Relaxed structures from a DFT study of an adlayer of NH2 on Al-terminated RuAl(100)

They can include metastable forms and reference structures, such as a clean host or a free molecule. Learned potentials proposed many of the starting structures, and made any amorphous part.

A slab (Al48H20N10Ru36), relaxed in rev-vdW-DF2 with the first 48 atoms held:
114
Lattice="10.7907 0 0 -4.1503 9.9606 0 0 0 25" pbc="T T F"
Al 0 0 6
Al 4.15 0.83 6
Al 8.3 1.66 6
Al 1.66 2.49 6
Al 5.81 3.32 6
Al -0.83 4.15 6
Al 3.32 4.98 6
Al 7.471 5.81 6
Al 0.83 6.64 6
Al 4.98 7.471 6
Al -1.66 8.3 6
Al 2.49 9.131 6
Ru 2.075 0.415 7.496
Ru 6.225 1.245 7.496
Ru -0.415 2.075 7.496
Ru 3.735 2.905 7.496
Ru 7.886 3.735 7.496
Ru 1.245 4.565 7.496
Ru 5.395 5.395 7.496
Ru -1.245 6.225 7.496
Ru 2.905 7.056 7.496
Ru 7.055 7.886 7.496
Ru 0.415 8.716 7.496
Ru 4.565 9.546 7.496
Al 0 0 8.993
Al 4.15 0.83 8.993
Al 8.3 1.66 8.993
Al 1.66 2.49 8.993
Al 5.81 3.32 8.993
Al -0.83 4.15 8.993
Al 3.32 4.98 8.993
Al 7.471 5.81 8.993
Al 0.83 6.64 8.993
Al 4.98 7.471 8.993
Al -1.66 8.3 8.993
Al 2.49 9.131 8.993
Ru 2.075 0.415 10.489
Ru 6.225 1.245 10.489
Ru -0.415 2.075 10.489
Ru 3.735 2.905 10.489
Ru 7.886 3.735 10.489
Ru 1.245 4.565 10.489
Ru 5.395 5.395 10.489
Ru -1.245 6.225 10.489
Ru 2.905 7.056 10.489
Ru 7.055 7.886 10.489
Ru 0.415 8.716 10.489
Ru 4.565 9.546 10.489
Al 4.177 0.892 11.969
Al 8.287 1.646 12.016
Al 1.662 2.508 11.964
Al 5.839 3.324 12.021
Al -0.823 4.119 11.99
Al 3.351 5.05 11.973
Al 7.439 5.741 11.973
Al 0.823 6.672 11.99
Al 4.953 7.467 12.021
Al -1.661 8.283 11.965
Al 2.503 9.145 12.015
Al 6.613 9.898 11.969
Ru 2.074 0.415 13.403
Ru -0.359 1.988 13.456
Ru 3.698 3.012 13.462
Ru 1.299 4.598 13.45
Ru -1.3 6.193 13.45
Ru 7.093 7.779 13.462
Ru 0.36 8.802 13.457
Ru 6.211 1.248 13.574
Ru 7.935 3.701 13.575
Ru 5.395 5.395 13.579
Ru 2.856 7.09 13.576
Ru 4.579 9.542 13.574
Al 4.06 0.944 14.863
Al -0.695 4.067 14.858
Al 0.695 6.723 14.858
Al -4.061 9.847 14.866
Al 8.335 1.639 15.028
Al 5.815 3.309 15.016
Al 3.309 5.075 15.034
Al 7.481 5.716 15.034
Al 4.976 7.481 15.016
Al 2.455 9.152 15.03
Al 1.687 2.506 15.115
Al -1.684 8.285 15.116
N 3.064 1.676 16.387
N 0.34 3.354 16.366
N -0.34 7.433 16.366
N -3.063 9.114 16.386
H 3.688 2.388 16.822
H 7.109 8.398 16.823
N 8.667 1.644 16.866
H -0.236 2.688 16.914
N 5.575 3.229 16.877
N 2.985 5.018 16.857
N 7.807 5.773 16.858
N 5.216 7.559 16.878
H 0.242 8.092 16.915
N 2.128 9.137 16.868
H 0.877 3.988 16.978
H -0.88 6.799 16.976
H 2.74 1.073 17.152
H -2.739 9.717 17.152
H 6.038 2.443 17.342
H 8.146 4.944 17.347
H 2.64 5.844 17.348
H 4.777 8.357 17.344
H 6.311 0.062 17.375
H 8.586 0.757 17.369
H 5.887 4.077 17.361
H 4.885 6.719 17.362
H 8.25 2.368 17.456
H 3.587 4.477 17.482
H 7.196 6.309 17.478
H 2.57 8.428 17.458

A slab (Al48H24N12Ru36), relaxed in rev-vdW-DF2 with the first 48 atoms held:
120
Lattice="10.7907 0 0 -4.1503 9.9606 0 0 0 25" pbc="T T F"
Al 0 0 6
Al 4.15 0.83 6
Al 8.3 1.66 6
Al 1.66 2.49 6
Al 5.81 3.32 6
Al -0.83 4.15 6
Al 3.32 4.98 6
Al 7.471 5.81 6
Al 0.83 6.64 6
Al 4.98 7.471 6
Al -1.66 8.3 6
Al 2.49 9.131 6
Ru 2.075 0.415 7.496
Ru 6.225 1.245 7.496
Ru -0.415 2.075 7.496
Ru 3.735 2.905 7.496
Ru 7.886 3.735 7.496
Ru 1.245 4.565 7.496
Ru 5.395 5.395 7.496
Ru -1.245 6.225 7.496
Ru 2.905 7.056 7.496
Ru 7.055 7.886 7.496
Ru 0.415 8.716 7.496
Ru 4.565 9.546 7.496
Al 0 0 8.993
Al 4.15 0.83 8.993
Al 8.3 1.66 8.993
Al 1.66 2.49 8.993
Al 5.81 3.32 8.993
Al -0.83 4.15 8.993
Al 3.32 4.98 8.993
Al 7.471 5.81 8.993
Al 0.83 6.64 8.993
Al 4.98 7.471 8.993
Al -1.66 8.3 8.993
Al 2.49 9.131 8.993
Ru 2.075 0.415 10.489
Ru 6.225 1.245 10.489
Ru -0.415 2.075 10.489
Ru 3.735 2.905 10.489
Ru 7.886 3.735 10.489
Ru 1.245 4.565 10.489
Ru 5.395 5.395 10.489
Ru -1.245 6.225 10.489
Ru 2.905 7.056 10.489
Ru 7.055 7.886 10.489
Ru 0.415 8.716 10.489
Ru 4.565 9.546 10.489
Al 4.15 0.83 11.991
Al 8.288 1.669 11.991
Al 1.671 2.484 11.993
Al 5.81 3.32 11.988
Al -0.841 4.156 11.993
Al 3.333 4.971 11.991
Al 7.471 5.81 11.991
Al 0.818 6.649 11.991
Al 4.992 7.464 11.993
Al -1.66 8.3 11.988
Al 2.48 9.136 11.993
Al -4.138 9.952 11.991
Ru 2.082 0.398 13.498
Ru 6.219 1.261 13.498
Ru -0.422 2.062 13.466
Ru 3.755 2.91 13.51
Ru 7.867 3.73 13.51
Ru 1.252 4.578 13.466
Ru 5.403 5.379 13.498
Ru -1.251 6.241 13.498
Ru 2.898 7.042 13.466
Ru 7.075 7.891 13.511
Ru 0.396 8.71 13.509
Ru 4.573 9.558 13.466
Al 1.66 2.507 14.927
Al -0.829 4.133 14.928
Al 4.98 7.487 14.928
Al 2.491 9.113 14.927
Al 4.151 0.83 14.973
Al 7.471 5.81 14.974
Al 0.023 0.021 15.101
Al 8.28 1.638 15.101
Al 3.343 5 15.1
Al 0.811 6.619 15.1
Al 5.812 3.321 15.16
Al -1.659 8.3 15.16
N 9.545 0.826 16.371
N 7.059 2.452 16.436
N 4.567 4.19 16.438
N 2.075 5.807 16.371
N -0.411 7.433 16.436
N -2.904 9.169 16.438
N 1.715 2.597 16.791
N -0.886 4.043 16.791
N 5.035 7.579 16.792
N 2.434 9.024 16.79
N 4.151 0.831 16.853
N 7.47 5.812 16.854
H 9.192 0.064 16.966
H 9.897 1.583 16.974
H 6.652 1.711 17.022
H 7.633 3.049 17.048
H 4.976 4.933 17.019
H 1.722 5.044 16.967
H 2.427 6.564 16.975
H -0.817 6.692 17.023
H 0.165 8.029 17.048
H -2.495 9.912 17.02
H 3.994 3.596 17.054
H -3.476 8.574 17.053
H 2.445 1.991 17.18
H -1.612 4.652 17.181
H 5.767 6.973 17.179
H 1.709 9.634 17.181
H 3.761 0.102 17.45
H 4.545 1.559 17.449
H 0.872 2.505 17.357
H -0.043 4.124 17.359
H 7.871 6.537 17.449
H 4.193 7.483 17.358
H 3.277 9.101 17.358
H 7.08 5.083 17.451

A slab (Al48H24N12Ru36), relaxed in rev-vdW-DF2 with the first 48 atoms held:
120
Lattice="10.7907 0 0 -4.1503 9.9606 0 0 0 25" pbc="T T F"
Al 0 0 6
Al 4.15 0.83 6
Al 8.3 1.66 6
Al 1.66 2.49 6
Al 5.81 3.32 6
Al -0.83 4.15 6
Al 3.32 4.98 6
Al 7.471 5.81 6
Al 0.83 6.64 6
Al 4.98 7.471 6
Al -1.66 8.3 6
Al 2.49 9.131 6
Ru 2.075 0.415 7.496
Ru 6.225 1.245 7.496
Ru -0.415 2.075 7.496
Ru 3.735 2.905 7.496
Ru 7.886 3.735 7.496
Ru 1.245 4.565 7.496
Ru 5.395 5.395 7.496
Ru -1.245 6.225 7.496
Ru 2.905 7.056 7.496
Ru 7.055 7.886 7.496
Ru 0.415 8.716 7.496
Ru 4.565 9.546 7.496
Al 0 0 8.993
Al 4.15 0.83 8.993
Al 8.3 1.66 8.993
Al 1.66 2.49 8.993
Al 5.81 3.32 8.993
Al -0.83 4.15 8.993
Al 3.32 4.98 8.993
Al 7.471 5.81 8.993
Al 0.83 6.64 8.993
Al 4.98 7.471 8.993
Al -1.66 8.3 8.993
Al 2.49 9.131 8.993
Ru 2.075 0.415 10.489
Ru 6.225 1.245 10.489
Ru -0.415 2.075 10.489
Ru 3.735 2.905 10.489
Ru 7.886 3.735 10.489
Ru 1.245 4.565 10.489
Ru 5.395 5.395 10.489
Ru -1.245 6.225 10.489
Ru 2.905 7.056 10.489
Ru 7.055 7.886 10.489
Ru 0.415 8.716 10.489
Ru 4.565 9.546 10.489
Al 0.84 6.656 11.931
Al 0.013 0.01 11.991
Al 4.151 0.823 11.988
Al 8.301 1.66 11.985
Al 1.652 2.519 12.02
Al 5.814 3.336 11.991
Al -0.828 4.153 11.99
Al 3.322 4.944 11.968
Al 7.5 5.814 12.02
Al 4.973 7.468 11.988
Al -1.694 8.288 11.968
Al 2.479 9.115 11.992
Ru 2.091 0.401 13.486
Ru 6.22 1.267 13.475
Ru -0.43 2.074 13.505
Ru 3.746 2.908 13.505
Ru 7.89 3.721 13.505
Ru 1.219 4.681 13.534
Ru 5.376 5.404 13.486
Ru -1.128 6.246 13.533
Ru 2.881 6.956 13.483
Ru 7.053 7.896 13.505
Ru 0.332 8.655 13.482
Ru 4.587 9.549 13.474
Al 2.494 9.137 14.761
Al 4.175 0.816 14.944
Al 1.659 2.496 14.919
Al 7.477 5.812 14.919
Al 4.957 7.487 14.944
Al -0.845 4.127 14.989
Al 10.773 0.011 15.091
Al 8.288 1.642 15.108
Al 5.827 3.308 15.09
Al 3.353 4.942 15.143
Al -1.709 8.317 15.144
Al 1.062 6.988 15.585
N 9.49 0.764 16.423
N 7.018 2.418 16.424
N 4.662 4.203 16.432
N -2.893 9.242 16.433
N 2.06 5.606 16.54
N -0.599 7.38 16.538
N 2.061 8.487 16.494
N 4.301 0.736 16.836
N 1.627 2.359 16.78
H 1.557 4.746 16.797
N 7.365 5.731 16.78
H -1.2 6.586 16.797
N 4.835 7.573 16.836
H 1.574 0.145 16.906
N -0.852 4.115 16.868
H 5.333 4.829 16.908
H 8.99 0.062 16.984
H 6.565 1.688 16.99
H 2.921 8.22 17.003
H 1.482 9.178 17.002
H 9.999 1.375 17.077
H 7.388 3.127 17.072
H 4.224 3.605 17.144
H -3.275 8.61 17.147
H 2.463 2.204 17.339
H 0.911 2.869 17.301
H 8.109 5.266 17.303
H 6.895 6.44 17.339
H 3.542 0.295 17.36
H 4.578 1.564 17.366
H -1.323 3.411 17.436
H 2.498 5.96 17.401
H 4.712 6.704 17.36
H -0.441 7.922 17.399
H 5.498 8.141 17.367
H -0.406 4.792 17.487

A slab (Al48H24N12Ru36), relaxed in rev-vdW-DF2 with the first 48 atoms held:
120
Lattice="10.7907 0 0 -4.1503 9.9606 0 0 0 25" pbc="T T F"
Al 0 0 6
Al 4.15 0.83 6
Al 8.3 1.66 6
Al 1.66 2.49 6
Al 5.81 3.32 6
Al -0.83 4.15 6
Al 3.32 4.98 6
Al 7.471 5.81 6
Al 0.83 6.64 6
Al 4.98 7.471 6
Al -1.66 8.3 6
Al 2.49 9.131 6
Ru 2.075 0.415 7.496
Ru 6.225 1.245 7.496
Ru -0.415 2.075 7.496
Ru 3.735 2.905 7.496
Ru 7.886 3.735 7.496
Ru 1.245 4.565 7.496
Ru 5.395 5.395 7.496
Ru -1.245 6.225 7.496
Ru 2.905 7.056 7.496
Ru 7.055 7.886 7.496
Ru 0.415 8.716 7.496
Ru 4.565 9.546 7.496
Al 0 0 8.993
Al 4.15 0.83 8.993
Al 8.3 1.66 8.993
Al 1.66 2.49 8.993
Al 5.81 3.32 8.993
Al -0.83 4.15 8.993
Al 3.32 4.98 8.993
Al 7.471 5.81 8.993
Al 0.83 6.64 8.993
Al 4.98 7.471 8.993
Al -1.66 8.3 8.993
Al 2.49 9.131 8.993
Ru 2.075 0.415 10.489
Ru 6.225 1.245 10.489
Ru -0.415 2.075 10.489
Ru 3.735 2.905 10.489
Ru 7.886 3.735 10.489
Ru 1.245 4.565 10.489
Ru 5.395 5.395 10.489
Ru -1.245 6.225 10.489
Ru 2.905 7.056 10.489
Ru 7.055 7.886 10.489
Ru 0.415 8.716 10.489
Ru 4.565 9.546 10.489
Al 0 0.004 11.988
Al 4.148 0.829 11.992
Al 8.303 1.661 11.994
Al 1.659 2.493 11.99
Al 5.809 3.321 11.988
Al -0.829 4.148 11.991
Al 3.319 4.981 11.995
Al 7.474 5.812 11.99
Al 0.827 6.636 11.989
Al 4.978 7.466 11.991
Al -1.66 8.3 11.994
Al 2.494 9.132 11.99
Ru 2.075 0.429 13.493
Ru 6.218 1.24 13.489
Ru -0.405 2.088 13.496
Ru 3.725 2.895 13.489
Ru 7.891 3.745 13.488
Ru 1.236 4.555 13.497
Ru 5.412 5.401 13.49
Ru -1.249 6.209 13.496
Ru 2.903 7.061 13.491
Ru 7.05 7.882 13.486
Ru 0.426 8.721 13.485
Ru 4.566 9.531 13.488
Al 8.301 1.64 14.938
Al 5.81 3.32 14.946
Al 3.343 4.98 14.942
Al -1.645 8.302 14.936
Al -0.002 0.006 14.952
Al 0.823 6.636 14.953
Al 4.164 0.843 15.105
Al 1.658 2.489 15.123
Al -0.854 4.151 15.124
Al 7.445 5.833 15.115
Al 4.958 7.498 15.107
Al 2.468 9.12 15.106
N 5.394 0.013 16.413
N 2.894 1.636 16.414
N 0.424 3.358 16.418
N 8.657 4.96 16.411
N 6.215 6.701 16.405
N 3.701 8.301 16.415
N 8.226 1.552 16.791
N 5.894 3.323 16.824
N 3.378 5.074 16.794
N 0.864 6.587 16.832
N -1.611 8.383 16.783
N -4.116 9.914 16.828
H 5.989 0.607 17.008
H 2.554 0.841 16.974
H 0.944 4.042 16.985
H 8.154 4.249 16.962
H 5.638 6.119 17.028
H 6.705 7.401 16.979
H 3.338 7.546 17.014
H 4.017 9.073 17.018
H 0.68 9.362 17.019
H 3.31 2.322 17.056
H -0.059 2.717 17.061
H -1.776 5.67 17.063
H 2.547 5.48 17.236
H 9.055 1.32 17.335
H 7.624 2.23 17.264
H -2.435 8.728 17.28
H 0.524 0.641 17.402
H 5.485 2.576 17.387
H 5.802 4.191 17.351
H 3.841 4.389 17.386
H 0.202 6.048 17.391
H 1.188 7.372 17.397
H -0.994 7.813 17.356
H 5.924 9.512 17.388

A slab (Al48H24N12Ru36), relaxed in rev-vdW-DF2 with the first 48 atoms held:
120
Lattice="10.7907 0 0 -4.1503 9.9606 0 0 0 25" pbc="T T F"
Al 0 0 6
Al 4.15 0.83 6
Al 8.3 1.66 6
Al 1.66 2.49 6
Al 5.81 3.32 6
Al -0.83 4.15 6
Al 3.32 4.98 6
Al 7.471 5.81 6
Al 0.83 6.64 6
Al 4.98 7.471 6
Al -1.66 8.3 6
Al 2.49 9.131 6
Ru 2.075 0.415 7.496
Ru 6.225 1.245 7.496
Ru -0.415 2.075 7.496
Ru 3.735 2.905 7.496
Ru 7.886 3.735 7.496
Ru 1.245 4.565 7.496
Ru 5.395 5.395 7.496
Ru -1.245 6.225 7.496
Ru 2.905 7.056 7.496
Ru 7.055 7.886 7.496
Ru 0.415 8.716 7.496
Ru 4.565 9.546 7.496
Al 0 0 8.993
Al 4.15 0.83 8.993
Al 8.3 1.66 8.993
Al 1.66 2.49 8.993
Al 5.81 3.32 8.993
Al -0.83 4.15 8.993
Al 3.32 4.98 8.993
Al 7.471 5.81 8.993
Al 0.83 6.64 8.993
Al 4.98 7.471 8.993
Al -1.66 8.3 8.993
Al 2.49 9.131 8.993
Ru 2.075 0.415 10.489
Ru 6.225 1.245 10.489
Ru -0.415 2.075 10.489
Ru 3.735 2.905 10.489
Ru 7.886 3.735 10.489
Ru 1.245 4.565 10.489
Ru 5.395 5.395 10.489
Ru -1.245 6.225 10.489
Ru 2.905 7.056 10.489
Ru 7.055 7.886 10.489
Ru 0.415 8.716 10.489
Ru 4.565 9.546 10.489
Al 0 0.001 11.994
Al 4.15 0.829 11.99
Al 8.301 1.661 11.993
Al 1.66 2.489 11.99
Al 5.811 3.321 11.993
Al -0.831 4.149 11.99
Al 3.321 4.982 11.993
Al 7.47 5.809 11.99
Al 0.831 6.641 11.993
Al 4.98 7.47 11.99
Al -1.66 8.302 11.993
Al 2.49 9.13 11.99
Ru 2.086 0.425 13.493
Ru 6.214 1.236 13.49
Ru -0.404 2.085 13.494
Ru 3.724 2.896 13.49
Ru 7.897 3.745 13.494
Ru 1.233 4.556 13.49
Ru 5.406 5.405 13.493
Ru -1.257 6.216 13.49
Ru 2.916 7.065 13.494
Ru 7.044 7.876 13.49
Ru 0.426 8.725 13.493
Ru 4.554 9.536 13.491
Al 8.306 1.659 14.941
Al 5.816 3.319 14.941
Al 3.325 4.979 14.941
Al 0.835 6.639 14.941
Al -1.655 8.299 14.941
Al -4.145 9.959 14.941
Al 4.146 0.823 15.124
Al 1.656 2.483 15.125
Al -0.835 4.144 15.125
Al 7.466 5.804 15.124
Al 4.976 7.463 15.125
Al 2.485 9.124 15.125
N 5.413 0.031 16.415
N 2.925 1.692 16.414
N 0.433 3.351 16.415
N -2.056 5.012 16.415
N 6.245 6.673 16.415
N 3.753 8.332 16.415
N -0.002 0.12 16.812
N 8.299 1.78 16.812
N 5.808 3.442 16.811
N 3.316 5.1 16.812
N 0.827 6.759 16.812
N -1.662 8.422 16.811
H 5.947 0.7 16.984
H 3.461 2.361 16.98
H 0.969 4.019 16.982
H -1.521 5.681 16.982
H 6.78 7.341 16.981
H 4.288 9 16.983
H 2.433 1.063 17.062
H -0.061 2.722 17.061
H 8.238 4.385 17.062
H 5.751 6.044 17.062
H 3.259 7.703 17.061
H 0.766 9.364 17.06
H 10.164 0.845 17.178
H 7.676 2.506 17.18
H 5.183 4.166 17.179
H 2.693 5.825 17.178
H 0.205 7.485 17.18
H -2.286 9.147 17.178
H 8.222 0.974 17.433
H 5.736 2.636 17.434
H 3.24 4.294 17.433
H 0.75 5.953 17.433
H -1.735 7.616 17.433
H 6.563 9.274 17.434

A slab (Al48H26N13Ru36), relaxed in rev-vdW-DF2 with the first 48 atoms held:
123
Lattice="10.7907 0 0 -4.1503 9.9606 0 0 0 25" pbc="T T F"
Al 0 0 6
Al 4.15 0.83 6
Al 8.3 1.66 6
Al 1.66 2.49 6
Al 5.81 3.32 6
Al -0.83 4.15 6
Al 3.32 4.98 6
Al 7.471 5.81 6
Al 0.83 6.64 6
Al 4.98 7.471 6
Al -1.66 8.3 6
Al 2.49 9.131 6
Ru 2.075 0.415 7.496
Ru 6.225 1.245 7.496
Ru -0.415 2.075 7.496
Ru 3.735 2.905 7.496
Ru 7.886 3.735 7.496
Ru 1.245 4.565 7.496
Ru 5.395 5.395 7.496
Ru -1.245 6.225 7.496
Ru 2.905 7.056 7.496
Ru 7.055 7.886 7.496
Ru 0.415 8.716 7.496
Ru 4.565 9.546 7.496
Al 0 0 8.993
Al 4.15 0.83 8.993
Al 8.3 1.66 8.993
Al 1.66 2.49 8.993
Al 5.81 3.32 8.993
Al -0.83 4.15 8.993
Al 3.32 4.98 8.993
Al 7.471 5.81 8.993
Al 0.83 6.64 8.993
Al 4.98 7.471 8.993
Al -1.66 8.3 8.993
Al 2.49 9.131 8.993
Ru 2.075 0.415 10.489
Ru 6.225 1.245 10.489
Ru -0.415 2.075 10.489
Ru 3.735 2.905 10.489
Ru 7.886 3.735 10.489
Ru 1.245 4.565 10.489
Ru 5.395 5.395 10.489
Ru -1.245 6.225 10.489
Ru 2.905 7.056 10.489
Ru 7.055 7.886 10.489
Ru 0.415 8.716 10.489
Ru 4.565 9.546 10.489
Al 8.299 1.658 11.942
Al 0.832 6.643 11.942
Al 4.158 0.825 11.987
Al 1.638 2.505 12.017
Al 5.801 3.348 11.977
Al -0.833 4.152 12
Al 3.332 4.954 11.977
Al 7.494 5.794 12.021
Al 4.975 7.474 11.989
Al -1.689 8.298 11.977
Al 2.489 9.131 12.003
Al -4.122 9.96 11.978
Ru 2.087 0.409 13.493
Ru 6.253 1.303 13.46
Ru -0.491 2.048 13.506
Ru 3.745 2.896 13.493
Ru 7.887 3.648 13.519
Ru 1.241 4.646 13.506
Ru 5.389 5.404 13.5
Ru -1.164 6.258 13.518
Ru 2.88 7 13.457
Ru 7.045 7.888 13.499
Ru 0.371 8.668 13.461
Ru 4.607 9.59 13.457
Al 4.171 0.816 14.922
Al 1.662 2.489 14.895
Al 7.483 5.801 14.901
Al 4.961 7.484 14.925
Al 2.49 9.13 14.889
Al -0.832 4.152 14.958
Al 5.761 3.363 15.107
Al 3.344 4.941 15.099
Al -1.718 8.328 15.106
Al -4.104 9.954 15.099
Al 8.275 1.683 15.488
Al 0.803 6.654 15.488
N 7.347 0.255 16.343
N 1.765 8.059 16.346
N 9.856 1.087 16.461
N 7.122 2.888 16.505
N 4.544 4.152 16.462
N 1.959 5.423 16.464
N -0.754 7.255 16.502
N -2.92 9.141 16.462
H -0.197 1.756 16.715
H 7.384 3.852 16.75
H 1.638 4.481 16.718
H -1.538 6.635 16.746
N 4.355 0.691 16.816
N 1.765 2.427 16.764
N -0.765 4.105 16.835
N 7.384 5.864 16.78
N 4.784 7.599 16.817
H 6.492 0.476 16.87
H 2.612 7.822 16.878
H 1.233 8.762 16.875
H 3.742 9.529 16.88
H 3.969 3.532 17.047
H 5.089 4.769 17.077
H -3.284 8.391 17.062
H -2.567 9.898 17.062
H 2.511 1.908 17.224
H 6.613 6.378 17.206
H 9.608 0.6 17.333
H 2.314 5.842 17.334
H 3.688 0.144 17.365
H 4.59 1.518 17.37
H 6.756 2.462 17.367
H 1.114 2.846 17.428
H -1.399 3.531 17.39
H -0.455 4.902 17.389
H 4.508 6.794 17.383
H -0.502 7.753 17.366
H 5.415 8.168 17.386
H 7.999 5.464 17.488

A slab (Al48H26N13Ru36), relaxed in rev-vdW-DF2 with the first 48 atoms held:
123
Lattice="10.7907 0 0 -4.1503 9.9606 0 0 0 25" pbc="T T F"
Al 0 0 6
Al 4.15 0.83 6
Al 8.3 1.66 6
Al 1.66 2.49 6
Al 5.81 3.32 6
Al -0.83 4.15 6
Al 3.32 4.98 6
Al 7.471 5.81 6
Al 0.83 6.64 6
Al 4.98 7.471 6
Al -1.66 8.3 6
Al 2.49 9.131 6
Ru 2.075 0.415 7.496
Ru 6.225 1.245 7.496
Ru -0.415 2.075 7.496
Ru 3.735 2.905 7.496
Ru 7.886 3.735 7.496
Ru 1.245 4.565 7.496
Ru 5.395 5.395 7.496
Ru -1.245 6.225 7.496
Ru 2.905 7.056 7.496
Ru 7.055 7.886 7.496
Ru 0.415 8.716 7.496
Ru 4.565 9.546 7.496
Al 0 0 8.993
Al 4.15 0.83 8.993
Al 8.3 1.66 8.993
Al 1.66 2.49 8.993
Al 5.81 3.32 8.993
Al -0.83 4.15 8.993
Al 3.32 4.98 8.993
Al 7.471 5.81 8.993
Al 0.83 6.64 8.993
Al 4.98 7.471 8.993
Al -1.66 8.3 8.993
Al 2.49 9.131 8.993
Ru 2.075 0.415 10.489
Ru 6.225 1.245 10.489
Ru -0.415 2.075 10.489
Ru 3.735 2.905 10.489
Ru 7.886 3.735 10.489
Ru 1.245 4.565 10.489
Ru 5.395 5.395 10.489
Ru -1.245 6.225 10.489
Ru 2.905 7.056 10.489
Ru 7.055 7.886 10.489
Ru 0.415 8.716 10.489
Ru 4.565 9.546 10.489
Al 8.293 1.655 11.93
Al 4.2 0.838 12
Al 1.649 2.519 12
Al 5.812 3.325 11.993
Al -0.834 4.171 11.992
Al 3.336 4.975 11.984
Al 7.489 5.756 12.001
Al 0.813 6.652 11.958
Al 4.941 7.467 12
Al -1.659 8.297 11.973
Al 2.473 9.13 12.001
Al -4.145 9.958 11.982
Ru 2.101 0.418 13.437
Ru 7.051 7.848 13.423
Ru 6.314 1.284 13.533
Ru -0.483 2.089 13.458
Ru 3.74 2.899 13.5
Ru 7.911 3.626 13.538
Ru 1.247 4.639 13.49
Ru 5.409 5.399 13.509
Ru -1.217 6.251 13.51
Ru 2.825 7.02 13.502
Ru 0.408 8.687 13.501
Ru 4.537 9.588 13.469
Al 4.136 0.836 14.932
Al 1.645 2.473 14.897
Al 7.487 5.796 14.93
Al 4.972 7.477 14.902
Al -4.09 9.914 14.933
Al 5.767 3.364 15.002
Al 3.372 4.936 14.955
Al -0.765 4.194 15.123
Al -1.749 8.344 15.074
Al 2.495 9.161 15.105
Al 0.693 6.816 15.471
Al 8.328 1.71 15.562
N 9.777 0.72 16.341
N -3.032 9.06 16.338
N 2.102 7.76 16.443
N 7.103 0.551 16.524
N 8.962 3.263 16.539
N 0.294 5.186 16.459
N -0.59 7.82 16.535
H 2.943 7.207 16.625
H 1.254 4.891 16.736
N 4.163 0.804 16.813
H 6.16 0.841 16.823
H -0.268 1.263 16.82
N 1.436 2.291 16.764
H 8.382 4.071 16.83
N 3.187 4.881 16.813
N 7.587 5.804 16.808
N 5.053 7.555 16.775
H 7.105 8.431 16.822
N 5.775 3.305 16.866
H -0.184 8.668 16.948
H 5.392 9.866 16.918
H -2.715 9.774 17.005
H 4.497 1.695 17.211
H 2.291 1.977 17.227
H 3.184 3.958 17.246
H 1.066 3.077 17.298
H 6.873 5.283 17.32
H -0.228 5.376 17.324
H 5.689 6.917 17.254
H -1.067 7.309 17.283
H 7.544 0.159 17.367
H 3.422 0.424 17.401
H 6.573 3.016 17.428
H 9.519 2.992 17.359
H 5.2 3.977 17.372
H 3.733 5.529 17.386
H 7.88 6.613 17.354
H 1.764 8.091 17.357
H 4.458 8.03 17.451
